Relaxed surfaces of Mg13Ir3 (R-3c)

Miller indices refer to the conventional cell with roughly a = 16.1 Å, c = 8.4 Å. A slab's termination, or an adsorbate's site, needn't be the most stable one. Unless it was free, the lattice is the bulk crystal's, which may come from another functional.

A (11-20) slab (12 Ir and 52 Mg atoms), relaxed in r2SCAN with the first 28 atoms held:
64
Lattice="8.4362 0 0 2.8121 9.2278 0 0 0 30.303" pbc="T T F"
Mg 0.703 0.488 12.206
Mg 6.327 8.74 12.206
Ir 3.515 4.614 12.401
Mg 9.177 4.173 12.598
Mg 6.289 5.054 12.598
Mg 6.327 0 13.052
Mg 4.959 2.623 13.493
Mg 2.071 6.605 13.493
Ir 7.733 2.231 13.776
Ir 7.733 6.996 13.776
Mg 2.071 2.182 14.256
Mg 4.959 7.046 14.256
Mg 0 0 15.152
Mg 4.218 0 15.152
Mg 3.515 4.614 15.152
Mg 7.733 4.614 15.152
Mg 6.289 2.182 16.047
Mg 9.177 7.046 16.047
Ir 3.515 2.231 16.527
Ir 3.515 6.996 16.527
Mg 9.177 2.623 16.81
Mg 6.289 6.605 16.81
Mg 2.109 0 17.252
Mg 4.959 4.173 17.705
Mg 2.071 5.054 17.705
Ir 7.733 4.614 17.903
Mg 4.921 0.488 18.097
Mg 10.545 8.74 18.097
Mg 5.077 3.435 6.989
Mg 1.937 5.302 6.962
Mg 9.203 9.179 7.251
Mg 3.43 7.631 8.316
Mg 0.692 1.683 8.598
Mg 7.776 4.577 8.628
Ir 9.225 6.856 8.625
Ir 6.514 2.241 8.696
Mg 6.599 7.488 8.768
Mg 4.182 1.124 9.02
Mg 10.02 9.03 9.959
Ir 4.861 9.152 9.985
Mg 4.954 3.972 10.089
Mg 2.14 5.174 10.098
Mg 2.683 2.324 11.213
Mg 7.173 2.448 11.194
Mg 8.365 6.8 11.159
Mg 4.231 6.896 11.195
Mg 6.902 2.324 19.09
Mg 2.955 2.448 19.109
Mg 4.147 6.8 19.144
Mg 8.449 6.896 19.108
Mg 9.172 3.972 20.214
Mg 6.359 5.174 20.205
Mg 5.802 9.03 20.344
Ir 9.079 9.152 20.318
Mg 8.4 1.124 21.283
Mg 2.381 7.488 21.535
Ir 2.296 2.241 21.607
Mg 4.91 1.683 21.705
Mg 3.558 4.577 21.675
Ir 5.007 6.856 21.678
Mg 7.648 7.631 21.987
Mg 4.985 9.179 23.052
Mg 9.295 3.435 23.314
Mg 6.155 5.302 23.341

A (11-20) slab (12 Ir and 52 Mg atoms), relaxed in r2SCAN with the first 26 atoms held:
64
Lattice="8.4362 0 0 2.8121 9.2278 0 0 0 29.253" pbc="T T F"
Ir 3.515 2.231 11.481
Ir 3.515 6.996 11.481
Mg 9.177 2.623 11.764
Mg 6.289 6.605 11.764
Mg 2.109 0 12.206
Mg 4.959 4.173 12.659
Mg 2.071 5.054 12.659
Ir 7.733 4.614 12.857
Mg 4.921 0.488 13.052
Mg 10.545 8.74 13.052
Mg 2.812 2.307 14.102
Mg 7.03 2.307 14.102
Mg 4.218 6.921 14.102
Mg 8.436 6.921 14.102
Mg 9.139 4.126 15.152
Mg 6.327 5.102 15.152
Ir 6.327 0 15.346
Mg 0.665 0.44 15.544
Mg 6.365 8.787 15.544
Mg 3.515 4.614 15.997
Mg 4.883 1.991 16.439
Mg 10.583 7.236 16.439
Ir 2.109 2.382 16.722
Ir 4.921 6.845 16.722
Mg 7.771 2.432 17.202
Mg 7.695 6.796 17.202
Mg 0.687 0.842 7.047
Mg 6.343 8.386 7.047
Mg 9.203 4.235 7.458
Mg 6.264 4.993 7.458
Ir 3.515 4.614 7.762
Mg 6.327 0 8.012
Mg 5.002 2.623 8.503
Mg 2.029 6.605 8.503
Ir 7.752 2.266 8.718
Ir 7.714 6.962 8.718
Mg 2.109 2.379 9.156
Mg 4.921 6.849 9.156
Mg 0.086 0.028 10.051
Mg 7.733 4.614 10.086
Mg 6.944 9.2 10.051
Mg 3.515 4.614 10.249
Mg 6.312 2.154 11.011
Mg 9.155 7.074 11.011
Mg 2.109 0 17.982
Mg 1.511 4.648 18.139
Mg 5.52 4.58 18.139
Mg 6.327 0 18.2
Mg 3.537 2.359 19.068
Mg 3.493 6.869 19.068
Mg 0.632 1.904 19.553
Ir 6.342 2.387 19.574
Ir 9.125 6.84 19.574
Mg 6.398 7.324 19.553
Mg 7.733 4.614 20.071
Ir 2.109 0 20.605
Mg 4.816 0.509 20.856
Mg 10.65 8.719 20.856
Mg 4.931 4.053 21.202
Mg 2.099 5.175 21.202
Mg 7.391 2.309 21.972
Mg 8.075 6.919 21.972
Mg 2.274 2.076 22.108
Mg 4.756 7.152 22.108

A (01-12) slab (18 Ir and 78 Mg atoms), relaxed in r2SCAN:
96
Lattice="9.6468 0 0 0 15.983 0 0 0 26.4248" pbc="T T F"
Mg 4.943 11.49 7.024
Mg 0.122 8.32 7.421
Mg 8.815 11.4 7.445
Mg 3.07 8.983 7.512
Mg 7.879 15.035 7.599
Mg 9.508 1.876 7.881
Mg 4.485 6.085 7.918
Mg 6.555 8.907 8.43
Mg 1.584 15.138 8.485
Ir 1.992 6.778 8.669
Mg 4.311 1.61 8.781
Mg 1.97 4.047 8.845
Mg 1.91 11.979 8.799
Ir 7.108 1.377 8.896
Mg 6.628 3.977 8.899
Mg 9.012 5.942 8.902
Ir 9.152 13.327 9.193
Ir 4.234 10.661 9.272
Mg 6.672 12.127 9.327
Ir 1.725 1.472 9.798
Ir 6.461 6.559 9.812
Mg 4.133 8.004 9.944
Mg 1.492 8.957 10.022
Mg 6.202 15.198 10.027
Mg 9.012 15.933 10.07
Mg 4.183 13.087 10.53
Mg 9.036 2.685 10.64
Mg 9.191 11.038 10.626
Mg 4.324 5.316 10.79
Mg 8.45 8.03 11.038
Mg 3.538 0.005 11.237
Mg 1.518 6.25 11.21
Mg 5.825 9.808 11.197
Mg 1.084 13.965 11.194
Mg 6.249 1.848 11.312
Mg 2.935 2.939 11.652
Mg 7.686 5.077 11.654
Mg 2.97 10.674 11.725
Mg 7.914 13.526 11.751
Mg 0.966 0.864 12.487
Ir 0.706 9.437 12.545
Mg 5.807 7.172 12.561
Ir 5.547 14.607 12.571
Mg 0.574 4.023 13.114
Mg 5.451 11.999 13.068
Mg 7.802 0.114 13.212
Ir 7.802 2.87 13.212
Ir 2.979 5.205 13.212
Mg 2.979 8.013 13.212
Mg 7.802 10.057 13.212
Mg 2.979 13.814 13.212
Mg 5.384 4.023 13.311
Mg 0.507 11.999 13.357
Mg 4.992 0.864 13.938
Mg 0.151 7.172 13.864
Ir 5.252 9.437 13.879
Ir 0.41 14.607 13.854
Mg 2.988 10.674 14.7
Mg 7.691 13.526 14.674
Mg 3.023 2.939 14.773
Mg 7.919 5.077 14.77
Mg 9.356 1.848 15.113
Mg 2.42 0.005 15.188
Mg 4.44 6.25 15.214
Mg 0.133 9.808 15.228
Mg 4.874 13.965 15.23
Mg 7.154 8.03 15.387
Mg 1.634 5.316 15.635
Mg 6.569 2.685 15.785
Mg 6.414 11.038 15.798
Mg 1.775 13.087 15.894
Mg 4.466 8.957 16.403
Mg 9.402 15.198 16.397
Mg 6.592 15.933 16.355
Mg 1.825 8.004 16.481
Ir 4.233 1.472 16.627
Ir 9.144 6.559 16.612
Mg 8.933 12.127 17.098
Ir 1.724 10.661 17.153
Ir 6.453 13.327 17.232
Ir 8.496 1.377 17.529
Mg 8.976 3.977 17.525
Mg 6.593 5.942 17.522
Mg 1.647 1.61 17.644
Mg 3.988 4.047 17.58
Mg 4.048 11.979 17.626
Ir 3.966 6.778 17.756
Mg 4.374 15.138 17.939
Mg 9.05 8.907 17.995
Mg 6.097 1.876 18.544
Mg 1.473 6.085 18.507
Mg 7.726 15.035 18.825
Mg 2.888 8.983 18.913
Mg 5.836 8.32 19.004
Mg 6.79 11.4 18.98
Mg 1.015 11.49 19.401

A (21-31) slab (18 Ir and 78 Mg atoms), relaxed in r2SCAN with the first 35 atoms held:
96
Lattice="9.6468 0 0 1.1346 14.5048 0 0 0 27.4511" pbc="T T F"
Mg 8.88 12.289 11.399
Mg 8.649 5.07 11.606
Mg 3.233 6.566 11.68
Mg 1.749 4.015 11.983
Ir 4.114 13.637 12.056
Mg 4.463 1.371 12.225
Mg 5.343 8.539 12.454
Ir 9.117 2.678 12.748
Ir 7.888 7.561 12.676
Mg 10.167 10.049 12.907
Mg 7.86 0.266 13.038
Mg 5.958 5.699 13.095
Mg 1.702 12.951 13.095
Mg 6.525 12.951 13.095
Mg 4.056 11.132 13.151
Mg 1.749 1.348 13.283
Ir 2.799 8.72 13.441
Ir 4.028 3.837 13.514
Mg 6.573 2.858 13.736
Mg 7.453 10.026 13.964
Ir 8.937 12.265 14.133
Mg 10.167 7.382 14.206
Mg 8.683 4.832 14.509
Mg 3.267 6.328 14.583
Mg 4.171 13.614 14.79
Mg 1.75 3.868 14.946
Mg 4.161 1.814 15.318
Mg 8.984 1.814 15.318
Mg 7.419 7.45 15.324
Mg 4.728 9.066 15.318
Mg 2.037 10.682 15.312
Mg 7.707 14.264 15.689
Mg 5.286 4.518 15.845
Mg 6.19 11.804 16.052
Mg 10.421 13.3 16.126
Mg 4.343 0.68 7.198
Mg 2.878 13.071 7.305
Mg 5.626 11.777 7.553
Mg 7.918 9.204 7.748
Ir 6.61 6.903 7.954
Mg 7.665 1.507 8.061
Mg 6.473 4.29 8.335
Mg 9.503 13.224 8.342
Mg 2.981 3.384 8.385
Mg 9.13 6.215 8.432
Ir 0.56 0.63 8.485
Mg 2.081 8.07 8.475
Mg 4.168 6.115 8.592
Ir 3.223 10.715 8.633
Mg 5.175 8.993 8.706
Ir 5.239 2.075 9.148
Mg 10.233 10.547 9.116
Ir 7.696 11.477 9.175
Mg 0.269 3.267 9.363
Ir 1.768 5.543 9.674
Mg 2.906 0.756 9.824
Mg 6.851 14.046 9.867
Mg 2.5 12.758 10.121
Mg 6.671 6.813 10.404
Mg 5.225 11.629 10.423
Mg 7.197 2.4 10.883
Mg 4.495 3.981 10.87
Mg 7.764 9.536 10.889
Mg 2.87 9.62 10.945
Mg 0.161 0.776 10.96
Mg 10.175 7.496 11.184
Mg 8.924 10.801 16.436
Ir 0.584 5.808 16.485
Mg 2.17 8.053 16.676
Mg 1.757 0.79 17.075
Mg 6.628 2.362 17.054
Ir 5.407 14.275 17.209
Mg 5.175 7.016 17.337
Mg 7.793 5.301 17.415
Ir 6.736 9.351 17.392
Mg 3.453 12.326 17.383
Mg 2.923 5.001 17.517
Mg 9.171 8.089 17.513
Mg 0.315 3.33 17.657
Ir 8.722 0.933 17.873
Ir 1.509 10.495 18.078
Mg 4.198 9.576 18.312
Ir 5.51 4.611 18.447
Mg 4.119 2.331 18.542
Mg 7.563 14.451 18.734
Mg 6.159 11.747 18.832
Mg 10.233 12.945 18.908
Mg 0.551 5.868 19.235
Mg 8.71 10.214 19.251
Mg 6.935 7.409 19.431
Mg 7.426 3.078 19.58
Mg 4.393 14.093 19.673
Mg 1.73 8.491 19.779
Mg 0.586 1.12 19.926
Mg 3.977 5.934 20.087
Mg 2.803 11.477 20.182

A (10-11) slab (12 Ir and 52 Mg atoms), relaxed in r2SCAN with the first 23 atoms held:
64
Lattice="9.6468 0 0 -3.5938 8.9524 0 0 0 27.9774" pbc="T T F"
Mg 1.797 2.658 11.616
Mg 6.62 2.658 11.616
Mg 0 7.134 11.616
Ir 1.93 5.31 12.177
Mg 9.032 0.69 12.314
Mg 2.725 8.589 12.414
Mg -0.615 4.35 12.471
Mg -2.691 7.327 13.221
Mg 2.922 0.572 13.417
Ir 6.488 4.684 13.417
Mg 4.209 6.225 13.417
Mg 4.209 3.265 13.614
Mg 7.745 2.447 14.364
Mg 1.462 6.721 14.421
Mg 1.495 3.81 14.521
Ir 4.209 8.68 14.657
Mg 0.567 0.839 15.218
Mg 5.391 0.839 15.218
Mg -1.23 5.315 15.218
Ir 2.979 1.95 15.779
Mg 5.693 6.821 15.916
Mg 5.726 3.91 16.015
Mg -0.558 8.184 16.073
Mg 0.821 5.966 6.924
Mg 4.116 7.059 7.073
Mg 8.199 1.449 7.383
Mg 7.666 4.78 7.734
Ir 0.356 3.49 7.768
Mg 1.644 8.827 7.846
Mg 3.054 4.219 7.911
Mg 1.791 1.484 8.65
Mg 5.701 2.879 8.76
Ir 5.257 5.499 8.78
Mg -1.176 7.523 8.855
Mg 5.572 8.155 9.595
Ir 6.842 0.67 9.795
Mg 0.726 4.894 9.827
Mg -0.708 2.341 9.882
Mg 2.965 6.888 10.01
Mg 4.209 0.92 10.557
Mg 6.857 5.736 10.836
Mg 4.194 4.487 10.957
Ir -1.908 8.949 10.999
Mg 3.019 7.288 16.743
Mg 7.792 1.04 17.034
Mg 0.137 3.262 17.038
Mg 2.969 4.314 17.132
Ir 0.722 5.903 17.068
Mg 4.591 1.799 17.842
Mg -1.823 6.243 18.016
Mg 1.834 1.129 18.21
Ir 5.218 5.428 18.362
Mg 7.037 3.484 18.773
Mg 0.679 7.864 18.794
Mg 5.47 8.135 19.015
Ir -0.632 1.86 19.181
Mg 2.976 6.215 19.471
Mg 0.247 4.495 19.55
Mg 6.52 0.845 20.102
Ir 3.767 1.01 20.149
Mg 4.192 3.555 20.12
Mg 6.424 5.766 20.655
Mg 1.367 1.892 20.908
Mg -1.132 7.946 21.137

A (10-10) slab (18 Ir and 78 Mg atoms), relaxed in r2SCAN with the first 32 atoms held:
96
Lattice="8.4362 0 0 0 15.983 0 0 0 26.6587" pbc="T T F"
Mg 4.883 2.554 11.822
Mg 0.703 5.046 11.774
Mg 4.921 10.937 11.774
Mg 0.665 13.429 11.822
Mg 2.109 0 12.262
Mg 6.327 0 12.262
Ir 2.109 2.751 12.262
Mg 6.327 5.892 12.262
Mg 0 7.992 12.262
Mg 4.218 7.992 12.262
Mg 2.109 10.092 12.262
Ir 6.327 13.232 12.262
Mg 7.771 2.554 12.703
Mg 3.553 13.429 12.703
Mg 3.515 5.046 12.75
Mg 7.733 10.937 12.75
Mg 3.553 1.658 14.254
Mg 7.771 14.325 14.254
Mg 2.147 7.096 14.444
Mg 6.365 8.887 14.444
Ir 4.921 6.616 14.494
Ir 0.703 9.367 14.494
Ir 6.327 1.375 14.645
Mg 1.406 3.996 14.569
Mg 5.624 3.996 14.569
Mg 1.406 11.987 14.569
Mg 5.624 11.987 14.569
Ir 2.109 14.608 14.645
Mg 0.665 0.895 14.694
Mg 4.883 15.088 14.694
Mg 7.695 6.333 14.885
Mg 3.477 9.65 14.885
Mg 2.139 3.134 6.966
Mg 5.811 5.534 6.97
Mg 1.593 10.449 6.97
Mg 6.357 12.85 6.966
Mg 7.711 2.265 7.608
Mg 3.315 7.834 7.597
Mg 7.533 8.149 7.597
Mg 3.493 13.718 7.608
Mg 1.482 0.089 7.723
Mg 5.7 15.894 7.723
Ir 3.385 5.229 7.951
Mg 0.682 5.497 8.026
Mg 4.9 10.486 8.026
Ir 7.603 10.754 7.951
Mg 4.859 2.993 8.145
Mg 0.641 12.99 8.145
Mg 5.007 6.495 9.619
Mg 0.789 9.488 9.619
Ir 6.328 1.43 9.799
Ir 2.11 14.553 9.799
Mg 3.576 0.862 9.854
Mg 6.946 4.095 9.924
Mg 2.728 11.888 9.924
Mg 7.794 15.121 9.854
Mg 2.792 3.921 10.029
Ir 7.76 6.701 10.015
Ir 3.542 9.282 10.015
Mg 7.01 12.062 10.029
Mg 2.124 6.969 10.085
Mg 6.342 9.014 10.085
Mg 0.633 1.71 10.274
Mg 4.851 14.273 10.274
Mg 7.735 2.925 16.356
Mg 3.517 13.058 16.356
Mg 3.386 5.614 16.6
Mg 7.604 10.369 16.6
Mg 2.756 0.038 16.84
Mg 6.974 15.945 16.84
Mg 4.914 2.079 16.9
Mg 0.708 7.881 16.855
Mg 4.926 8.102 16.855
Mg 0.696 13.904 16.9
Ir 0.56 5.199 16.981
Ir 4.778 10.784 16.981
Mg 6.212 5.484 17.107
Mg 1.994 10.499 17.107
Mg 2.102 3.088 17.613
Mg 6.32 12.895 17.613
Ir 3.539 1.259 18.949
Ir 4.619 6.545 18.881
Ir 0.401 9.438 18.881
Ir 7.757 14.724 18.949
Mg 7.885 4.037 19.137
Mg 1.967 6.117 19.079
Mg 6.185 9.866 19.079
Mg 3.667 11.946 19.137
Mg 0.75 1.04 19.188
Mg 7.325 7.183 19.199
Mg 3.107 8.8 19.199
Mg 4.968 14.943 19.188
Mg 4.468 3.914 19.386
Mg 0.25 12.069 19.386
Mg 6.253 1.364 19.637
Mg 2.035 14.619 19.637

A (0001) slab (24 Ir and 104 Mg atoms), relaxed in r2SCAN with the first 61 atoms held:
128
Lattice="15.983 0 0 7.9915 13.8417 0 0 0 27.0499" pbc="T T F"
Ir 6.616 2.231 11.416
Mg 15.088 2.432 11.378
Mg 7.992 4.614 11.416
Ir 10.743 4.614 11.416
Mg 18.083 4.614 11.416
Ir 6.616 6.996 11.416
Mg 10.937 9.716 11.416
Mg 22.316 11.85 11.378
Mg 10.545 13.401 11.378
Mg 18.929 13.353 11.416
Mg 15.088 6.796 11.454
Mg 18.537 9.668 11.454
Mg 14.325 11.219 11.454
Mg 3.996 2.307 12.119
Mg 11.987 2.307 12.119
Mg 7.992 9.228 12.119
Mg 0 0 12.822
Mg 5.892 0 12.822
Ir 13.232 0 12.822
Ir 1.375 2.382 12.822
Mg 13.037 5.102 12.822
Mg 17.641 7.236 12.784
Mg 5.046 8.74 12.822
Mg 13.429 8.787 12.784
Ir 9.367 11.459 12.822
Mg 16.878 11.66 12.784
Mg 8.887 2.182 12.86
Mg 5.438 5.054 12.86
Mg 9.65 6.605 12.86
Mg 15.983 4.614 13.525
Mg 11.987 11.535 13.525
Mg 19.979 11.535 13.525
Mg 10.937 0.488 14.228
Mg 6.333 2.623 14.19
Mg 2.946 4.126 14.228
Mg 10.545 4.173 14.19
Ir 14.608 6.845 14.228
Mg 7.096 7.046 14.19
Mg 10.092 9.228 14.228
Mg 15.983 9.228 14.228
Ir 18.734 9.228 14.228
Ir 14.608 11.61 14.228
Mg 2.554 0.44 14.266
Mg 14.325 1.991 14.266
Mg 7.096 11.41 14.266
Mg 7.992 0 14.931
Mg 3.996 6.921 14.931
Mg 11.987 6.921 14.931
Ir 9.367 2.231 15.634
Mg 16.878 2.432 15.596
Ir 5.241 4.614 15.634
Mg 7.992 4.614 15.634
Mg 13.883 4.614 15.634
Ir 9.367 6.996 15.634
Mg 21.029 9.716 15.634
Mg 9.65 11.85 15.596
Mg 13.037 13.353 15.634
Mg 21.421 13.401 15.596
Mg 16.878 6.796 15.672
Mg 13.429 9.668 15.672
Mg 17.641 11.219 15.672
Mg 8.96 12.269 7.282
Mg 22.113 13.649 7.34
Mg 16.844 1.62 7.356
Mg 12.155 2.034 7.764
Mg 8.164 9.442 7.86
Mg 18.639 5.409 8.444
Mg 11.294 8.814 8.392
Mg 17.998 13.505 8.394
Mg 14.866 7.611 8.632
Mg 17.936 9.102 8.636
Mg 15.143 10.981 8.625
Ir 14.618 2.197 8.753
Ir 6.762 11.516 8.785
Ir 10.47 13.737 8.838
Mg 15.812 4.603 9.124
Mg 20.059 11.398 9.131
Mg 12.099 11.656 9.164
Mg 15.944 0.008 9.57
Mg 4.91 0.94 9.636
Mg 12.827 4.03 9.793
Mg 6.038 9.082 9.817
Mg 9.632 2.674 9.91
Mg 8.869 6.976 9.923
Mg 5.492 4.24 9.992
Ir 17.241 6.902 9.987
Ir 13.306 9.295 9.992
Ir 17.365 11.526 9.988
Mg 13.267 0.439 10.127
Mg 1.807 2.123 10.057
Mg 9.018 11.364 10.104
Mg 7.915 0.014 10.528
Mg 11.997 6.903 10.595
Mg 19.977 6.939 10.614
Mg 15.982 9.233 10.659
Mg 15.983 0.005 16.374
Mg 8.015 9.236 16.434
Mg 11.933 2.237 16.519
Mg 3.951 2.392 16.512
Mg 14.321 7.083 16.963
Mg 18.673 8.797 17.01
Mg 15.064 11.896 17.023
Mg 7.069 2.257 17.06
Ir 14.684 2.344 17.055
Mg 10.48 5.045 17.133
Mg 6.43 6.592 17.057
Ir 22.593 11.589 17.06
Ir 10.641 13.796 17.057
Mg 10.902 8.539 17.235
Mg 9.634 0.086 17.421
Mg 3.271 5.464 17.422
Mg 15.934 9.237 17.443
Mg 16.137 4.564 17.877
Mg 11.917 11.392 17.911
Mg 19.933 11.694 17.869
Ir 17.108 7 18.199
Ir 17.342 11.268 18.232
Ir 13.376 9.153 18.29
Mg 14.049 0.154 18.426
Mg 1.068 1.607 18.424
Mg 8.861 12.093 18.414
Mg 4.671 0.384 18.586
Mg 13.271 3.876 18.648
Mg 6.035 9.629 18.608
Mg 12.258 6.902 19.217
Mg 17.827 9.126 19.743
Mg 15.024 10.781 19.698
Mg 15.105 7.608 19.782

A (13-41) slab (18 Ir and 78 Mg atoms), relaxed in r2SCAN with the first 34 atoms held:
96
Lattice="10.8066 0 0 3.3777 16.4754 0 0 0 24.4875" pbc="T T F"
Mg 3.408 14.539 10.339
Mg 9.452 0.599 10.721
Mg 12.04 10.131 10.744
Mg 8.832 14.299 10.654
Mg 3.549 0.942 10.912
Mg 3.293 4.725 11.113
Ir 7.522 7.457 11.056
Mg 6.616 9.991 11.114
Mg 6.501 0.556 11.203
Mg 10.579 3.325 11.361
Mg 1.968 7.344 11.542
Ir 5.327 2.973 11.715
Ir 1.098 0.24 11.772
Mg 9.794 6.3 11.987
Mg 6.079 14.537 11.987
Mg 11.483 14.537 11.987
Ir 7.683 12.359 12.202
Ir 3.454 9.626 12.259
Mg 6.813 5.255 12.432
Mg 9.009 9.274 12.613
Mg 13.087 12.043 12.771
Mg 2.165 2.608 12.86
Ir 1.259 5.142 12.918
Mg 5.488 7.874 12.86
Mg 5.232 11.657 13.062
Mg 7.547 2.468 13.23
Mg 10.135 12 13.253
Mg 3.327 14.775 13.32
Mg 8.751 14.535 13.635
Mg 4.897 1.212 13.734
Mg 10.3 1.212 13.734
Mg 11.989 9.449 13.734
Mg 4.42 4.364 13.833
Mg 9.845 4.123 14.148
Mg 4.394 7.149 7.13
Mg 7.827 3.862 7.233
Mg 8.707 10.396 7.257
Mg 13.114 11.41 7.252
Mg 5.381 10.802 7.529
Mg 13.069 14.71 7.63
Mg 10.101 13.189 7.832
Mg 2.84 3.873 7.864
Mg 8.358 1.048 8.135
Mg 12.36 8.351 8.183
Mg 5.568 15.276 8.232
Ir 3.311 1.192 8.276
Mg 8.804 16.167 8.251
Ir 4.129 12.995 8.363
Mg 6.914 8.235 8.517
Ir 10.927 10.646 8.488
Ir 9.674 3.271 8.924
Ir 3.03 6.299 9.048
Mg 5.16 2.658 9.109
Mg 0.983 1.595 9.253
Mg 11.487 5.274 9.327
Mg 8.605 5.726 9.324
Ir 11.065 15.269 9.38
Mg 12.137 12.777 9.617
Mg 9.66 8.543 9.673
Mg 6.453 12.682 9.66
Mg 5.606 5.694 9.756
Mg 4.309 8.319 10.116
Mg 3.905 11.341 10.292
Mg 9.282 11.426 10.328
Mg 7.656 3.212 10.437
Mg 3.05 6.899 14.137
Mg 7.946 7.19 14.225
Mg 5.697 16.415 14.239
Mg 7.641 10.904 14.364
Mg 10.952 16.293 14.386
Ir 11.911 13.754 14.597
Mg 10.886 6.866 14.661
Mg 3.934 9.753 14.885
Ir 5.511 6.454 15.181
Mg 6.691 13.57 15.337
Ir 9.589 9.25 15.376
Mg 1.747 4.372 15.488
Ir 8.761 2.054 15.619
Mg 7.173 4.373 15.589
Mg 3.414 12.758 15.696
Ir 7.927 15.999 15.695
Mg 11.148 11.531 15.88
Ir 5.703 11.29 15.964
Mg 6.488 8.768 16.104
Mg 12.938 15.737 16.219
Mg 3.483 1.915 16.342
Mg 9.886 14.341 16.342
Mg 6.447 1.273 16.648
Mg 0.413 1.7 16.598
Mg 11.801 8.721 16.755
Mg 4.566 4.706 16.89
Mg 8.988 7.17 16.966
Mg 3.848 7.563 16.95
Mg 8.219 10.913 17.068
Mg 9.567 4.045 17.206
Mg 5.836 15.72 17.218

A (41-50) slab (24 Ir and 104 Mg atoms), relaxed in r2SCAN with the first 47 atoms held:
128
Lattice="8.4362 0 0 2.8121 24.4145 0 0 0 26.4521" pbc="T T F"
Mg 3.553 13.271 11.096
Ir 4.921 22.614 11.121
Mg 2.109 9.91 11.294
Mg 7.733 10.832 11.614
Mg 7.695 22.41 11.559
Mg 4.218 7.848 11.691
Mg 8.436 7.848 11.691
Mg 5.624 20.055 11.691
Mg 9.842 20.055 11.691
Mg 0.703 4.863 11.768
Mg 3.553 17.7 11.823
Mg 6.327 5.785 12.088
Mg 4.883 2.424 12.286
Ir 6.327 17.496 12.26
Mg 7.771 14.443 12.449
Mg 9.101 17.034 12.399
Ir 2.109 2.701 12.681
Mg 3.515 5.047 12.727
Mg 4.883 15.275 12.738
Ir 2.109 14.795 12.78
Mg 2.109 0 13.201
Mg 6.327 0 13.201
Mg 7.771 2.591 13.151
Mg 1.406 12.207 13.201
Mg 5.624 12.207 13.201
Mg 3.477 21.824 13.251
Ir 9.139 9.62 13.622
Mg 6.365 9.139 13.664
Mg 7.733 19.367 13.675
Ir 9.139 21.713 13.721
Mg 2.147 7.381 14.003
Mg 3.477 9.972 13.953
Ir 4.921 6.919 14.142
Mg 6.365 21.99 14.116
Mg 4.921 18.629 14.314
Mg 7.695 6.715 14.579
Mg 10.545 19.552 14.634
Mg 1.406 4.36 14.711
Mg 5.624 4.36 14.711
Mg 2.812 16.567 14.711
Mg 7.03 16.567 14.711
Mg 3.553 2.005 14.843
Mg 3.515 13.582 14.788
Mg 9.139 14.505 15.108
Ir 6.327 1.801 15.281
Mg 7.695 11.144 15.306
Mg 0.665 1.339 15.42
Mg 6.474 18.742 7.057
Mg 3.329 7.086 7.297
Mg 3.304 19.053 7.304
Mg 1.979 2.198 7.538
Mg 3.742 15.987 7.583
Mg 8.31 14.316 7.802
Mg 9.087 17.116 7.757
Mg 8.989 4.989 7.92
Ir 6.481 16.321 7.891
Ir 3.129 4.482 8.038
Mg 7.696 1.041 8.288
Mg 2.477 11.135 8.407
Mg 5.153 13.675 8.464
Ir 2.44 13.797 8.546
Mg 4.861 2.384 8.583
Mg 9.176 20.472 8.584
Mg 9.131 8.446 8.749
Mg 7.495 11.353 8.707
Mg 8.255 23.54 8.749
Mg 4.464 23.611 8.705
Mg 5.332 5.475 8.965
Mg 6.311 21.242 9.015
Mg 6.106 8.239 9.135
Ir 3.4 8.761 9.33
Mg 4.986 17.888 9.498
Ir 2.176 18.415 9.561
Mg 2.299 6.362 9.846
Mg 3.534 20.719 9.776
Ir 7.753 6.164 9.87
Mg 7.175 3.482 10.149
Mg 7.799 18.244 10.073
Mg 2.154 15.776 10.175
Mg 2.698 3.404 10.258
Mg 4.915 10.73 10.275
Mg 6.525 15.584 10.283
Mg 9.181 13.201 10.395
Ir 6.294 0.952 10.501
Mg 3.564 0.461 10.707
Ir 6.429 12.9 10.691
Mg 10.562 23.075 10.927
Mg 0.646 1.173 10.968
Mg 10.589 23.201 15.435
Ir 4.886 11.483 15.698
Mg 7.649 23.981 15.739
Mg 6.334 13.758 15.924
Ir 4.907 23.492 15.913
Mg 2.102 11.186 16.027
Mg 8.997 8.669 16.15
Mg 5.055 8.836 16.213
Mg 4.141 20.918 16.229
Mg 8.54 21.009 16.189
Mg 3.508 6.335 16.415
Mg 9.121 17.91 16.522
Ir 0.73 6.018 16.639
Mg 6.403 18.852 16.62
Mg 7.777 3.693 16.701
Ir 3.538 18.337 16.676
Mg 6.436 6.269 17.218
Ir 7.851 15.6 17.188
Mg 5.117 16.28 17.196
Mg 4.919 3.067 17.333
Mg 6.884 0.766 17.674
Mg 2.755 0.945 17.672
Mg 3.888 13.113 17.714
Mg 2.169 15.903 17.771
Mg 6.291 22.144 17.841
Mg 2.077 4.137 17.882
Mg 6.43 11.28 17.923
Mg 8.998 13.116 17.868
Ir 9.015 10.405 18.003
Mg 3.461 23.166 18.162
Mg 3.401 10.074 18.346
Ir 4.615 7.737 18.43
Mg 10.405 19.6 18.425
Ir 7.753 20.031 18.435
Mg 1.812 7.637 18.533
Mg 7.134 8.623 18.8
Mg 5.053 19.368 18.905
Mg 6.5 14.366 19.02
Mg 7.73 17.465 19.047
Mg 9.061 22.269 18.98
